Relaxed crystal structures

WAlCN (P63mc), relaxed in r2SCAN:
{"group": "P6_3mc", "cell": {"a": 2.899, "c": 10.316}, "sites": [["Al", "2a", 0, 0, 0], ["W", "2b", "2/3", "1/3", 0.254], ["N", "2b", "1/3", "2/3", 0.1194], ["C", "2b", "1/3", "2/3", 0.3839]]}

Al2TaVN4 (Pmmn), relaxed in r2SCAN:
{"group": "Pmmn", "origin": 2, "cell": {"a": 2.863, "b": 10.049, "c": 4.945}, "sites": [["Al", "4e", 0.25, 0.0024, 0.2539], ["Ta", "2a", 0.25, 0.25, 0.9128], ["V", "2b", 0.25, 0.75, 0.5789], ["N", "4e", 0.25, 0.1142, 0.5808], ["N", "4e", 0.25, 0.8877, 0.9142]]}

AlTaN2 (P3m1), relaxed in r2SCAN:
{"group": "P3m1", "cell": {"a": 3.005, "c": 21.685}, "sites": [["Ta", "1a", 0, 0, 0.0703], ["Ta", "1a", 0, 0, 0.2015], ["Ta", "1a", 0, 0, 0.3338], ["Ta", "1a", 0, 0, 0.4664], ["N", "1b", "1/3", "2/3", -0.0075], ["N", "1b", "1/3", "2/3", 0.1348], ["N", "1b", "1/3", "2/3", 0.2662], ["N", "1b", "1/3", "2/3", 0.3973], ["N", "1b", "1/3", "2/3", 0.5211], ["N", "1b", "1/3", "2/3", 0.7553], ["Al", "1b", "1/3", "2/3", 0.6055], ["Al", "1b", "1/3", "2/3", 0.8402], ["N", "1c", "2/3", "1/3", 0.6377], ["N", "1c", "2/3", "1/3", 0.8727], ["Al", "1c", "2/3", "1/3", 0.7226], ["Al", "1c", "2/3", "1/3", 0.9576]]}

AlTaN2 (P63/mmc), relaxed in r2SCAN:
{"group": "P6_3/mmc", "cell": {"a": 2.907, "c": 31.133}, "sites": [["Al", "2a", 0, 0, 0], ["N", "4f", "1/3", "2/3", 0.0373], ["Al", "4f", "2/3", "1/3", 0.0748], ["N", "4e", 0, 0, 0.1109], ["Ta", "4f", "1/3", "2/3", 0.1572], ["N", "4e", 0, 0, 0.2035], ["Ta", "2c", "1/3", "2/3", 0.25]]}
